Relaxed structures from a DFT study of these cases:
- the reaction O-H* + Hf(NMe2)4 → O-Hf(NMe2)3* + HNMe2 (Hf(NMe2)4 = tetrakis(dimethylamido)hafnium) at a full inhibitor layer of (dimethylamino)trimethylsilane (bound by SiMe3(NMe2) + H* → SiC3H9* + C2H7N; 2.7 per nm²), less one molecule per cell, on amorphous Al2O3 with 7.2 OH per nm²
- tetrakis(dimethylamido)hafnium adsorbed on a full inhibitor layer of (dimethylamino)trimethylsilane (bound by SiMe3(NMe2) + H* → SiC3H9* + C2H7N; 2.7 per nm²), less one molecule per cell, on amorphous Al2O3 with 7.2 OH per nm²
- the reaction O-[C3H9Si]* + Hf(NMe2)4 → O-Hf(NMe2)3* + [C3H9Si]NMe2 (Hf(NMe2)4 = tetrakis(dimethylamido)hafnium) at a full inhibitor layer of (dimethylamino)trimethylsilane (bound by SiMe3(NMe2) + H* → SiC3H9* + C2H7N; 2.7 per nm²), less one molecule per cell, on amorphous Al2O3 with 7.2 OH per nm²
- tetrakis(dimethylamido)hafnium adsorbed on a full inhibitor layer of (dimethylamino)trimethylsilane (bound by SiMe3(NMe2) + H* → SiC3H9* + C2H7N; 2.7 per nm²) on amorphous Al2O3 with 7.2 OH per nm²
- the reaction O-H* + Hf(NMe2)4 → O-Hf(NMe2)3* + HNMe2 (Hf(NMe2)4 = tetrakis(dimethylamido)hafnium) at a full inhibitor layer of (dimethylamino)trimethylsilane (bound by SiMe3(NMe2) + H* → SiC3H9* + C2H7N; 2.7 per nm²) on amorphous Al2O3 with 7.2 OH per nm²
- the reaction O-[C3H9Si]* + Hf(NMe2)4 → O-Hf(NMe2)3* + [C3H9Si]NMe2 (Hf(NMe2)4 = tetrakis(dimethylamido)hafnium) at a full inhibitor layer of (dimethylamino)trimethylsilane (bound by SiMe3(NMe2) + H* → SiC3H9* + C2H7N; 2.7 per nm²) on amorphous Al2O3 with 7.2 OH per nm²

They can include metastable forms and reference structures, such as a clean host or a free molecule. Learned potentials proposed many of the starting structures, and made any amorphous part.

A slab (Al36C17H62HfN4O61Si3), relaxed in r2SCAN+rVV10 with the first 52 atoms held:
184
Lattice="10.3634 0 0 -0.0736 10.699 0 0 0 32.5" pbc="T T F"
H 0.559 4.656 6
H 9.607 0.713 6.199
H 5.632 10.403 6.731
O 0.467 5.129 6.829
O 9.748 10.666 6.761
H 9.216 6.821 7.071
O 5.081 10.394 7.52
H 5.85 3.325 7.611
H 1.074 0.032 7.696
O 8.667 6.339 7.703
O 9.895 2.857 7.856
O 7.309 9.059 7.923
O 7.394 1.112 8.008
O 5.21 2.731 8.013
O 2.407 3.369 8.13
Al 9.449 4.684 8.081
Al 1.776 5.05 8.104
O 2.843 6.349 8.106
Al 8.641 10.293 8.097
O 1.708 0.529 8.281
Al 1.059 2.227 8.485
Al 5.694 1.061 8.626
O 7.882 4.029 8.639
O 9.609 8.793 8.656
Al 8.473 2.212 8.85
Al 5.698 9.097 8.78
Al 8.071 7.672 8.858
O 3.776 9.044 9.201
Al 3.864 3.176 9.336
O 0.419 4.942 9.326
O 9.387 0.712 9.424
Al 3.141 7.388 9.432
O 4.031 1.361 9.509
O 6.329 7.542 9.528
Al 2.936 10.63 9.5
O 5.972 10.427 9.972
Al 6.879 4.149 10.114
O 0.801 2.328 10.245
O 5.134 4.168 10.174
Al 10.305 8.272 10.16
O 1.593 7.613 10.329
O 9.011 7.104 10.36
O 7.605 2.534 10.503
O 2.728 4.054 10.619
Al 0.226 0.58 10.739
O 4.096 6.629 10.674
Al 0.954 4.024 10.781
O 1.936 10.629 10.955
O 7.274 5.504 11.122
Al 5.875 6.843 11.183
O 9.971 9.604 11.252
Al 4.009 4.947 11.604
Al 5.878 10.12 11.64
Al 8.889 5.926 11.7
O 10.062 4.553 11.95
Al 8.003 1.815 12.094
Al 1.997 7.28 12.084
O 9.723 1.307 12.204
O 6.372 8.456 12.192
O 4.382 10.541 12.501
O 6.869 0.549 12.591
O 2.474 5.649 12.563
O 5.241 5.967 12.612
O 0.29 7.452 12.679
Al 2.547 10.395 12.699
O 4.49 3.601 12.811
Al 10.095 9.15 12.901
O 2.754 8.529 13.079
O 7.598 3.115 13.177
O 2.294 1.442 13.299
O 8.629 5.942 13.505
O 0.888 10.238 13.536
Al 0.367 1.224 13.72
Al 3.499 2.55 13.795
Al 6.009 3.342 13.816
Al 9.703 4.354 13.821
Al 7.079 8.528 13.868
Al 5.36 0.239 14.035
O 8.827 8.627 13.969
Al 2.261 5.397 14.3
Al 5.151 6.15 14.313
O 0.209 2.89 14.354
Al 9.967 7.058 14.445
O 5.05 1.912 14.503
O 0.557 5.525 14.528
H 1.617 3.341 14.845
O 2.576 3.712 14.802
O 6.51 7.153 14.777
O 6.608 9.991 14.809
O 9.409 0.845 14.948
O 6.04 4.728 14.933
O 3.514 6.543 14.856
O 3.839 10.023 14.9
Al 2.862 8.324 14.954
Al 7.654 5.64 15.093
O 1.016 8.027 15.207
O 8.647 4.172 15.342
Al 8.019 10.676 15.713
Al 9.238 2.526 15.761
H 3.776 10.246 15.84
O 8.87 6.765 15.94
H 0.938 8.096 16.168
O 7.606 1.635 16.3
H 8.568 7.597 16.35
O 3.044 8.412 16.708
H 0.757 5.528 16.941
O 8.43 9.524 16.929
H 7.023 1.903 17.014
O 10.184 2.586 17.198
H 6.206 7.861 17.157
H 2.243 4.687 17.434
H 5.222 10.557 17.469
H 0.657 0.521 17.646
H 5.263 6.42 17.615
H 1.176 9.547 17.64
C 1.26 5.028 17.772
C 5.512 7.451 17.893
Si 3.966 8.493 18.039
H 3.685 0.258 18.114
C 0.558 10.267 18.18
C 4.477 10.295 18.232
H 6.139 3.629 18.271
H 8.492 4.982 18.287
Si 0.185 3.628 18.389
Si 9.163 9.695 18.402
H 1.414 5.767 18.561
H 9.701 7.288 18.646
H 4.426 3.687 18.694
H 5.294 2.143 18.791
H 6.027 7.409 18.856
H 8.424 1.257 18.984
C 5.386 3.217 18.967
C 8.978 4.386 19.066
C 9.174 8.033 19.248
H 1.033 10.425 19.153
H 4.924 10.529 19.201
C 8.306 0.261 19.419
H 2.051 2.333 19.402
H 8.265 3.633 19.413
H 8.17 7.648 19.439
H 7.238 0.035 19.482
H 2.945 6.787 19.479
C 3.038 7.874 19.54
H 2.034 8.292 19.63
C 1.094 2.729 19.755
H 9.181 5.06 19.902
H 6.643 5.363 20.006
H 0.511 1.891 20.144
H 9.693 8.1 20.209
N 5.741 3.473 20.341
H 8.691 0.309 20.442
H 4.913 5.43 20.402
H 3.581 8.098 20.461
H 1.298 3.406 20.589
C 5.854 4.898 20.611
H 3.207 10.454 20.738
H 5.527 9.25 20.947
C 3.605 0.297 21.636
H 3.099 1.268 21.624
H 8.885 3.285 21.621
N 5.047 0.465 21.682
H 6.102 5.075 21.665
H 3.267 3.839 21.815
C 5.666 9.902 21.823
H 6.74 10.064 21.939
Hf 5.788 2.334 22.034
H 9.651 1.836 22.284
C 8.942 2.648 22.503
H 3.16 10.439 22.511
H 5.309 9.338 22.699
N 7.635 2.134 22.837
C 3.339 3.893 22.906
H 3.3 4.958 23.183
H 9.372 3.239 23.326
H 2.437 3.416 23.321
N 4.555 3.262 23.375
H 8.315 0.39 23.834
C 7.665 1.263 23.996
H 6.664 0.875 24.225
C 4.713 3.405 24.803
H 8.027 1.785 24.895
H 5.64 2.938 25.142
H 4.75 4.464 25.104
H 3.881 2.943 25.357

A slab (Al36C17H62HfN4O61Si3), relaxed in r2SCAN+rVV10 with the first 52 atoms held:
184
Lattice="10.3634 0 0 -0.0736 10.699 0 0 0 32.5" pbc="T T F"
H 0.559 4.656 6
H 9.607 0.713 6.199
H 5.632 10.403 6.731
O 0.467 5.129 6.829
O 9.748 10.666 6.761
H 9.216 6.821 7.071
O 5.081 10.394 7.52
H 5.85 3.325 7.611
H 1.074 0.032 7.696
O 8.667 6.339 7.703
O 9.895 2.857 7.856
O 7.309 9.059 7.923
O 7.394 1.112 8.008
O 5.21 2.731 8.013
O 2.407 3.369 8.13
Al 9.449 4.684 8.081
Al 1.776 5.05 8.104
O 2.843 6.349 8.106
Al 8.641 10.293 8.097
O 1.708 0.529 8.281
Al 1.059 2.227 8.485
Al 5.694 1.061 8.626
O 7.882 4.029 8.639
O 9.609 8.793 8.656
Al 8.473 2.212 8.85
Al 5.698 9.097 8.78
Al 8.071 7.672 8.858
O 3.776 9.044 9.201
Al 3.864 3.176 9.336
O 0.419 4.942 9.326
O 9.387 0.712 9.424
Al 3.141 7.388 9.432
O 4.031 1.361 9.509
O 6.329 7.542 9.528
Al 2.936 10.63 9.5
O 5.972 10.427 9.972
Al 6.879 4.149 10.114
O 0.801 2.328 10.245
O 5.134 4.168 10.174
Al 10.305 8.272 10.16
O 1.593 7.613 10.329
O 9.011 7.104 10.36
O 7.605 2.534 10.503
O 2.728 4.054 10.619
Al 0.226 0.58 10.739
O 4.096 6.629 10.674
Al 0.954 4.024 10.781
O 1.936 10.629 10.955
O 7.274 5.504 11.122
Al 5.875 6.843 11.183
O 9.971 9.604 11.252
Al 4.009 4.947 11.604
Al 5.877 10.123 11.64
Al 8.89 5.925 11.701
O 10.063 4.552 11.952
Al 8.004 1.817 12.094
Al 1.998 7.282 12.084
O 9.724 1.307 12.207
O 6.372 8.458 12.188
O 4.382 10.542 12.505
O 6.87 0.552 12.59
O 2.472 5.65 12.56
O 5.239 5.965 12.609
O 0.291 7.452 12.682
Al 2.547 10.395 12.699
O 4.49 3.6 12.811
Al 10.096 9.15 12.901
O 2.755 8.53 13.081
O 7.6 3.117 13.179
O 2.295 1.441 13.303
O 8.63 5.939 13.506
O 0.89 10.237 13.536
Al 0.368 1.222 13.725
Al 3.499 2.551 13.797
Al 6.01 3.341 13.817
Al 9.701 4.352 13.826
Al 7.081 8.532 13.863
Al 5.36 0.239 14.039
O 8.829 8.63 13.969
Al 2.257 5.397 14.296
Al 5.149 6.15 14.31
O 0.215 2.89 14.36
Al 9.968 7.058 14.449
O 5.05 1.913 14.506
O 0.555 5.524 14.535
H 1.604 3.341 14.822
O 2.569 3.713 14.799
O 6.509 7.154 14.761
O 6.614 9.995 14.806
O 6.039 4.729 14.932
O 3.512 6.541 14.855
O 3.843 10.02 14.906
O 9.422 0.844 14.961
Al 2.861 8.325 14.957
Al 7.652 5.639 15.092
O 1.017 8.027 15.213
O 8.648 4.171 15.348
Al 8.024 10.676 15.718
Al 9.251 2.531 15.784
H 3.788 10.242 15.848
O 8.856 6.777 15.934
H 0.946 8.066 16.178
O 7.625 1.633 16.313
H 8.55 7.61 16.339
O 3.05 8.402 16.712
O 8.391 9.516 16.945
H 7.074 1.886 17.058
H 6.213 7.76 17.056
O 10.195 2.592 17.22
H 1.802 5.404 17.195
H 0.044 5.588 17.268
H 2.91 2.619 17.391
H 5.412 10.407 17.431
H 5.233 6.336 17.483
H 0.659 0.323 17.625
C 0.917 5.228 17.816
C 5.526 7.345 17.793
H 1.124 9.348 17.845
H 3.884 0.23 18.001
Si 4.026 8.442 18.007
C 4.626 10.219 18.173
Si 0.734 3.421 18.283
C 0.499 10.139 18.265
C 2.451 2.68 18.383
H 7.067 3.478 18.404
H 5.363 3.948 18.353
Si 9.068 9.671 18.446
H 5.777 2.255 18.659
H 1.033 5.843 18.713
H 6.068 7.25 18.736
H 9.172 7.192 18.725
H 2.435 1.678 18.816
C 6.08 3.286 18.864
H 8.485 1.301 18.979
H 3.108 3.298 19.002
H 0.924 10.399 19.241
H 5.044 10.468 19.151
C 8.286 0.321 19.417
H 2.958 6.754 19.428
C 8.914 8.046 19.356
H 7.205 0.174 19.471
C 3.138 7.828 19.534
H 7.901 7.891 19.733
H 2.177 8.312 19.712
H 9.259 3.636 19.946
C 10.31 3.332 19.978
H 7.402 5.206 20.171
H 5.667 5.591 20.225
H 9.59 8.034 20.216
N 6.117 3.515 20.285
H 8.662 0.348 20.445
H 10.34 2.318 20.385
H 3.755 7.967 20.427
C 6.435 4.898 20.599
H 3.222 10.474 20.569
H 0.463 3.989 20.683
H 5.549 9.406 20.996
H 3.2 3.897 21.173
H 2.972 1.331 21.343
C 3.51 0.385 21.457
N 4.933 0.617 21.626
H 6.501 5.048 21.685
C 5.583 10.085 21.863
Hf 5.679 2.485 21.988
H 6.637 10.29 22.07
C 3.124 4.119 22.242
H 8.727 3.561 22.309
H 3.078 5.214 22.348
H 3.007 10.559 22.325
H 2.16 3.715 22.592
H 5.17 9.528 22.719
N 4.241 3.552 22.967
H 9.396 2.155 23.142
N 7.289 2.333 23.206
C 8.607 2.922 23.184
H 8.793 3.528 24.083
H 7.791 0.641 24.386
H 6.072 1.056 24.36
C 7.083 1.484 24.363
C 4.174 3.867 24.376
H 4.173 4.954 24.55
H 3.261 3.466 24.841
H 5.032 3.449 24.908
H 7.2 2.04 25.306

A slab (Al36C17H62HfN4O61Si3), relaxed in r2SCAN+rVV10 with the first 52 atoms held:
184
Lattice="10.3634 0 0 -0.0736 10.699 0 0 0 32.5" pbc="T T F"
H 0.559 4.656 6
H 9.607 0.713 6.199
H 5.632 10.403 6.731
O 0.467 5.129 6.829
O 9.748 10.666 6.761
H 9.216 6.821 7.071
O 5.081 10.394 7.52
H 5.85 3.325 7.611
H 1.074 0.032 7.696
O 8.667 6.339 7.703
O 9.895 2.857 7.856
O 7.309 9.059 7.923
O 7.394 1.112 8.008
O 5.21 2.731 8.013
O 2.407 3.369 8.13
Al 9.449 4.684 8.081
Al 1.776 5.05 8.104
O 2.843 6.349 8.106
Al 8.641 10.293 8.097
O 1.708 0.529 8.281
Al 1.059 2.227 8.485
Al 5.694 1.061 8.626
O 7.882 4.029 8.639
O 9.609 8.793 8.656
Al 8.473 2.212 8.85
Al 5.698 9.097 8.78
Al 8.071 7.672 8.858
O 3.776 9.044 9.201
Al 3.864 3.176 9.336
O 0.419 4.942 9.326
O 9.387 0.712 9.424
Al 3.141 7.388 9.432
O 4.031 1.361 9.509
O 6.329 7.542 9.528
Al 2.936 10.63 9.5
O 5.972 10.427 9.972
Al 6.879 4.149 10.114
O 0.801 2.328 10.245
O 5.134 4.168 10.174
Al 10.305 8.272 10.16
O 1.593 7.613 10.329
O 9.011 7.104 10.36
O 7.605 2.534 10.503
O 2.728 4.054 10.619
Al 0.226 0.58 10.739
O 4.096 6.629 10.674
Al 0.954 4.024 10.781
O 1.936 10.629 10.955
O 7.274 5.504 11.122
Al 5.875 6.843 11.183
O 9.971 9.604 11.252
Al 4.009 4.947 11.604
Al 5.877 10.119 11.639
Al 8.89 5.927 11.701
O 10.063 4.555 11.951
Al 8.002 1.815 12.095
Al 1.997 7.281 12.084
O 9.722 1.308 12.203
O 6.371 8.456 12.192
O 4.382 10.543 12.498
O 6.867 0.549 12.593
O 2.475 5.65 12.565
O 5.241 5.967 12.613
O 0.29 7.453 12.68
Al 2.548 10.397 12.699
O 4.488 3.603 12.813
Al 10.095 9.152 12.902
O 2.755 8.53 13.078
O 7.593 3.115 13.176
O 2.294 1.446 13.299
O 8.63 5.943 13.505
O 0.889 10.24 13.535
Al 0.366 1.226 13.719
Al 3.499 2.551 13.797
Al 6.007 3.345 13.817
Al 9.707 4.356 13.823
Al 7.08 8.528 13.869
Al 5.364 0.242 14.031
O 8.828 8.629 13.969
Al 2.263 5.402 14.303
Al 5.151 6.153 14.314
O 0.204 2.889 14.352
Al 9.967 7.06 14.447
O 5.051 1.913 14.504
O 0.558 5.526 14.531
O 2.583 3.716 14.811
O 6.51 7.154 14.778
O 6.606 9.99 14.809
O 9.409 0.842 14.945
H 1.632 3.346 14.87
O 6.038 4.73 14.936
O 3.514 6.549 14.858
O 3.836 10.031 14.894
Al 2.862 8.331 14.953
Al 7.654 5.641 15.093
O 1.016 8.03 15.207
O 8.645 4.172 15.342
Al 8.021 10.671 15.712
Al 9.239 2.524 15.754
H 3.762 10.263 15.831
O 8.869 6.766 15.939
H 0.939 8.104 16.168
O 7.609 1.63 16.302
H 8.568 7.599 16.351
O 3.041 8.43 16.706
O 8.434 9.511 16.921
H 7.01 1.903 17
H 0.703 5.567 16.977
O 10.193 2.583 17.187
H 6.219 7.999 17.152
H 2.187 4.713 17.451
H 5.137 10.659 17.5
H 5.341 6.522 17.616
H 0.612 0.548 17.704
H 1.166 9.585 17.655
C 1.205 5.049 17.798
C 5.543 7.564 17.89
Si 3.955 8.541 18.04
H 3.573 0.284 18.116
H 6.009 3.686 18.147
H 8.444 4.991 18.195
C 0.532 10.279 18.212
C 4.391 10.361 18.249
Si 0.132 3.636 18.386
H 4.284 3.96 18.408
Si 9.151 9.657 18.404
H 4.936 2.318 18.551
H 1.361 5.77 18.603
H 9.766 7.262 18.597
C 5.146 3.369 18.758
H 6.062 7.551 18.852
H 8.323 1.174 19.05
C 8.879 4.368 18.983
H 8.153 3.593 19.244
C 9.198 7.973 19.203
H 0.996 10.42 19.193
H 4.809 10.614 19.227
H 1.938 2.308 19.449
H 2.96 6.783 19.427
H 8.202 7.55 19.354
C 8.246 0.16 19.454
C 3.041 7.868 19.527
H 7.115 10.588 19.506
H 2.033 8.271 19.63
C 1.004 2.763 19.792
H 9.016 5.005 19.861
H 6.603 5.297 19.99
H 0.387 1.97 20.222
N 5.39 3.56 20.165
H 4.869 5.625 20.21
H 9.686 8.031 20.18
H 8.628 0.192 20.479
C 5.689 4.947 20.489
H 3.583 8.07 20.455
H 1.253 3.467 20.592
H 2.976 10.388 20.714
H 5.405 9.456 21.1
H 8.255 3.18 21.379
C 3.256 0.264 21.627
H 2.64 1.168 21.593
H 5.854 5.07 21.573
N 4.662 0.607 21.753
Hf 5.202 2.566 21.925
H 3.289 5.103 21.861
C 5.414 10.137 21.966
H 6.45 10.43 22.145
C 8.3 2.881 22.426
H 9.006 2.039 22.503
H 2.841 10.355 22.48
H 1.896 4.462 22.744
C 2.982 4.638 22.801
H 5.066 9.551 22.832
N 6.987 2.518 22.91
N 3.701 3.405 23.032
H 8.735 3.716 23
H 3.146 5.371 23.608
H 2.144 2.54 24.172
C 3.226 2.739 24.228
C 7.029 2.11 24.299
H 7.687 1.239 24.443
H 3.725 1.774 24.362
H 6.033 1.83 24.657
H 7.4 2.913 24.955
H 3.402 3.337 25.136

A slab (Al36C17H62HfN4O61Si3), relaxed in r2SCAN+rVV10 with the first 52 atoms held:
184
Lattice="10.3634 0 0 -0.0736 10.699 0 0 0 32.5" pbc="T T F"
H 0.559 4.656 6
H 9.607 0.713 6.199
H 5.632 10.403 6.731
O 0.467 5.129 6.829
O 9.748 10.666 6.761
H 9.216 6.821 7.071
O 5.081 10.394 7.52
H 5.85 3.325 7.611
H 1.074 0.032 7.696
O 8.667 6.339 7.703
O 9.895 2.857 7.856
O 7.309 9.059 7.923
O 7.394 1.112 8.008
O 5.21 2.731 8.013
O 2.407 3.369 8.13
Al 9.449 4.684 8.081
Al 1.776 5.05 8.104
O 2.843 6.349 8.106
Al 8.641 10.293 8.097
O 1.708 0.529 8.281
Al 1.059 2.227 8.485
Al 5.694 1.061 8.626
O 7.882 4.029 8.639
O 9.609 8.793 8.656
Al 8.473 2.212 8.85
Al 5.698 9.097 8.78
Al 8.071 7.672 8.858
O 3.776 9.044 9.201
Al 3.864 3.176 9.336
O 0.419 4.942 9.326
O 9.387 0.712 9.424
Al 3.141 7.388 9.432
O 4.031 1.361 9.509
O 6.329 7.542 9.528
Al 2.936 10.63 9.5
O 5.972 10.427 9.972
Al 6.879 4.149 10.114
O 0.801 2.328 10.245
O 5.134 4.168 10.174
Al 10.305 8.272 10.16
O 1.593 7.613 10.329
O 9.011 7.104 10.36
O 7.605 2.534 10.503
O 2.728 4.054 10.619
Al 0.226 0.58 10.739
O 4.096 6.629 10.674
Al 0.954 4.024 10.781
O 1.936 10.629 10.955
O 7.274 5.504 11.122
Al 5.875 6.843 11.183
O 9.971 9.604 11.252
Al 4.009 4.947 11.604
Al 8.893 5.919 11.699
Al 5.892 10.144 11.665
O 10.014 4.478 11.934
Al 8.008 1.823 12.095
Al 1.984 7.257 12.064
O 9.743 1.341 12.204
O 6.336 8.48 12.219
O 2.442 5.62 12.534
O 6.921 0.545 12.617
O 5.222 5.96 12.592
O 0.273 7.417 12.638
O 4.388 10.556 12.555
Al 2.56 10.359 12.712
O 4.563 3.582 12.789
Al 10.081 9.133 12.906
O 2.703 8.526 13.065
O 2.305 1.496 13.201
O 7.701 3.176 13.179
O 8.567 5.907 13.481
Al 0.532 1.339 13.557
O 0.822 10.304 13.563
Al 3.56 2.543 13.733
Al 9.467 4.203 13.803
Al 6.078 3.315 13.863
Al 7.052 8.602 13.931
O 8.792 8.573 13.884
Al 5.28 0.189 14.154
Al 2.172 5.366 14.263
Al 5.117 6.138 14.283
O 0.456 5.368 14.423
Al 9.912 6.965 14.369
O 5.047 1.9 14.516
O 10.272 2.634 14.543
O 2.607 3.683 14.745
O 6.463 7.161 14.735
O 3.461 6.49 14.792
O 6.01 4.733 14.919
O 3.623 10.055 14.902
Al 2.816 8.25 14.962
O 6.419 9.918 14.982
H 1.791 3.304 15.127
Al 7.594 5.735 15.112
O 0.987 7.907 15.128
O 8.547 4.275 15.402
O 7.892 1.479 15.844
H 3.447 10.32 15.819
H 1.159 10.428 15.772
O 8.858 6.82 15.897
Al 9.05 2.71 16.006
H 0.877 7.954 16.094
H 8.653 7.709 16.266
H 0.917 5.138 16.499
Al 7.347 10.65 16.514
O 2.998 8.239 16.699
O 8.698 9.529 16.699
C 1.055 0.09 16.783
H 0.788 1.15 16.767
H 4.401 3.426 16.974
H 5.415 6.506 16.988
H 6.174 8.109 17.05
H 2.338 4.239 17.109
H 6.35 4.617 17.409
C 1.479 4.848 17.389
H 1.901 10.696 17.368
O 9.828 2.88 17.515
H 6.41 2.224 17.603
C 5.569 7.396 17.605
H 4.125 1.822 17.706
H 0.42 7.35 17.701
Si 9.992 9.827 17.671
C 4.507 2.828 17.889
H 1.856 5.753 17.853
O 6.607 0.152 18.028
Si 3.868 8.02 18.059
N 5.908 2.759 18.311
C 0.231 8.204 18.349
H 4.155 10.451 18.273
C 6.497 4.092 18.359
Si 0.272 3.922 18.472
H 6.119 7.078 18.488
H 7.559 4.004 18.563
H 9 5.805 18.559
H 3.906 3.279 18.678
H 1.127 8.381 18.942
C 3.847 9.644 18.937
H 9.319 1.099 19.006
H 9.809 7.884 19.037
H 6.029 4.693 19.142
H 3.585 5.723 19.067
C 9.679 0.09 19.197
C 9.545 5.196 19.285
H 7.307 8.634 19.314
C 3.349 6.749 19.353
H 2.864 9.877 19.351
H 1.876 2.277 19.465
H 2.316 6.78 19.697
H 0.229 0.182 19.795
C 1.149 3.009 19.826
H 4.557 9.606 19.767
H 8.876 10.255 19.805
Hf 6.379 0.884 19.935
H 10.183 5.865 19.869
H 8.835 4.751 19.976
H 3.981 6.99 20.217
C 7.138 8.554 20.389
H 0.429 2.487 20.458
H 1.676 3.731 20.455
H 6.444 7.715 20.572
H 5.02 3.474 20.655
N 4.619 1.411 20.903
H 7.005 3.939 20.939
H 8.091 8.273 20.871
N 6.629 9.796 20.908
N 7.75 1.958 21.1
H 3.393 3.102 21.215
C 4.443 2.8 21.29
H 2.651 0.811 21.417
C 7.599 3.311 21.601
H 3.808 10.243 21.562
H 8.827 0.251 21.741
C 3.701 0.609 21.687
H 8.58 3.795 21.725
C 8.686 1.296 21.997
H 9.671 1.786 21.986
H 4.754 2.985 22.33
C 6.416 9.692 22.34
H 7.123 3.331 22.594
H 5.656 8.933 22.58
H 3.796 0.833 22.762
H 6.084 10.645 22.756
H 7.339 9.399 22.863
H 8.332 1.343 23.04

A slab (Al36C15H55HfN3O61Si3), relaxed in r2SCAN+rVV10 with the first 52 atoms held:
174
Lattice="10.3634 0 0 -0.0736 10.699 0 0 0 32.5" pbc="T T F"
H 0.559 4.656 6
H 9.607 0.713 6.199
H 5.632 10.403 6.731
O 0.467 5.129 6.829
O 9.748 10.666 6.761
H 9.216 6.821 7.071
O 5.081 10.394 7.52
H 5.85 3.325 7.611
H 1.074 0.032 7.696
O 8.667 6.339 7.703
O 9.895 2.857 7.856
O 7.309 9.059 7.923
O 7.394 1.112 8.008
O 5.21 2.731 8.013
O 2.407 3.369 8.13
Al 9.449 4.684 8.081
Al 1.776 5.05 8.104
O 2.843 6.349 8.106
Al 8.641 10.293 8.097
O 1.708 0.529 8.281
Al 1.059 2.227 8.485
Al 5.694 1.061 8.626
O 7.882 4.029 8.639
O 9.609 8.793 8.656
Al 8.473 2.212 8.85
Al 5.698 9.097 8.78
Al 8.071 7.672 8.858
O 3.776 9.044 9.201
Al 3.864 3.176 9.336
O 0.419 4.942 9.326
O 9.387 0.712 9.424
Al 3.141 7.388 9.432
O 4.031 1.361 9.509
O 6.329 7.542 9.528
Al 2.936 10.63 9.5
O 5.972 10.427 9.972
Al 6.879 4.149 10.114
O 0.801 2.328 10.245
O 5.134 4.168 10.174
Al 10.305 8.272 10.16
O 1.593 7.613 10.329
O 9.011 7.104 10.36
O 7.605 2.534 10.503
O 2.728 4.054 10.619
Al 0.226 0.58 10.739
O 4.096 6.629 10.674
Al 0.954 4.024 10.781
O 1.936 10.629 10.955
O 7.274 5.504 11.122
Al 5.875 6.843 11.183
O 9.971 9.604 11.252
Al 4.009 4.947 11.604
Al 8.887 5.916 11.692
Al 5.897 10.142 11.668
O 10.019 4.49 11.925
Al 8.021 1.817 12.091
Al 1.992 7.271 12.078
O 9.761 1.341 12.212
O 6.346 8.459 12.196
O 2.455 5.632 12.538
O 6.944 0.541 12.569
O 5.228 5.956 12.597
O 4.384 10.523 12.578
O 0.282 7.444 12.652
Al 2.551 10.349 12.705
O 4.545 3.581 12.795
Al 10.071 9.15 12.91
O 2.709 8.527 13.104
O 2.332 1.465 13.227
O 7.703 3.176 13.163
O 8.575 5.902 13.477
Al 0.54 1.323 13.569
O 0.827 10.292 13.588
Al 3.555 2.55 13.77
Al 6.075 3.311 13.821
Al 9.516 4.229 13.778
Al 7.054 8.545 13.892
O 8.798 8.574 13.905
Al 5.22 0.155 14.186
Al 2.19 5.368 14.266
Al 5.131 6.115 14.296
O 0.472 5.402 14.396
Al 9.922 6.985 14.37
O 5.066 1.887 14.503
O 0.086 2.733 14.489
O 2.585 3.686 14.772
O 3.479 6.478 14.816
O 6.475 7.135 14.757
O 6.032 4.704 14.916
O 6.44 9.897 14.877
H 1.688 3.303 14.972
Al 2.837 8.238 15.025
O 3.659 10.013 15.007
Al 7.616 5.681 15.11
O 1.009 7.889 15.184
O 8.589 4.205 15.383
O 8.456 1.184 15.487
Al 9.217 2.641 15.922
O 8.861 6.798 15.878
H 3.604 10.206 15.959
H 0.909 7.864 16.149
H 0.809 10.181 16.079
Al 7.455 10.645 16.242
H 8.607 7.664 16.282
H 0.423 5.394 16.479
O 3.06 8.194 16.77
O 8.471 9.362 16.892
H 4.342 2.287 17.146
H 5.677 6.572 17.141
C 0.765 10.465 17.132
H 0.712 0.85 17.2
H 1.822 4.553 17.169
H 6.179 8.261 17.317
C 0.944 5.164 17.4
O 6.474 0.535 17.476
H 2.64 1.905 17.519
O 9.908 2.788 17.481
H 1.711 10.2 17.607
H 8.216 5.628 17.822
H 1.293 6.085 17.849
C 5.634 7.449 17.797
C 3.581 2.301 17.933
Si 9.652 9.693 17.998
H 3.388 3.355 18.188
H 10.12 7.253 18.189
Si 3.823 7.762 18.152
Si 10.122 4.132 18.399
H 3.477 5.279 18.483
C 8.469 4.966 18.649
H 7.7 4.194 18.748
H 6.16 7.164 18.709
H 8.949 1.196 18.861
C 10.009 8.09 18.875
H 3.644 10.08 19.033
N 4.025 1.541 19.078
C 3.363 6.193 19.065
C 9.218 0.232 19.3
Hf 5.964 1.005 19.303
C 3.435 9.073 19.399
H 2.377 6.193 19.527
H 9.155 7.854 19.514
H 0.53 8.135 19.512
H 4.955 3.915 19.65
H 8.452 5.568 19.56
H 2.364 9.03 19.615
H 2.062 1.268 19.8
H 7.015 8.735 19.795
H 10.09 0.424 19.938
H 4.096 6.153 19.878
H 1.586 3.703 19.993
H 8.352 10.57 19.957
C 0.502 3.767 20.068
C 3.07 1.521 20.162
N 6.573 2.724 20.275
H 6.299 4.826 20.34
H 3.964 8.933 20.341
C 5.726 3.89 20.418
H 0.134 2.846 20.522
H 3.002 2.49 20.674
H 0.273 4.591 20.751
C 6.654 8.994 20.791
N 6.104 10.326 20.8
H 3.347 0.769 20.903
H 8.274 3.641 21.139
H 5.913 8.233 21.083
H 8.258 1.873 21.215
C 7.627 2.761 21.267
H 5.223 3.91 21.401
H 7.499 8.902 21.493
C 5.73 0.002 22.128
H 5.385 1.04 22.146
H 7.213 2.819 22.288
H 4.826 10.065 22.474
H 6.468 10.61 22.865
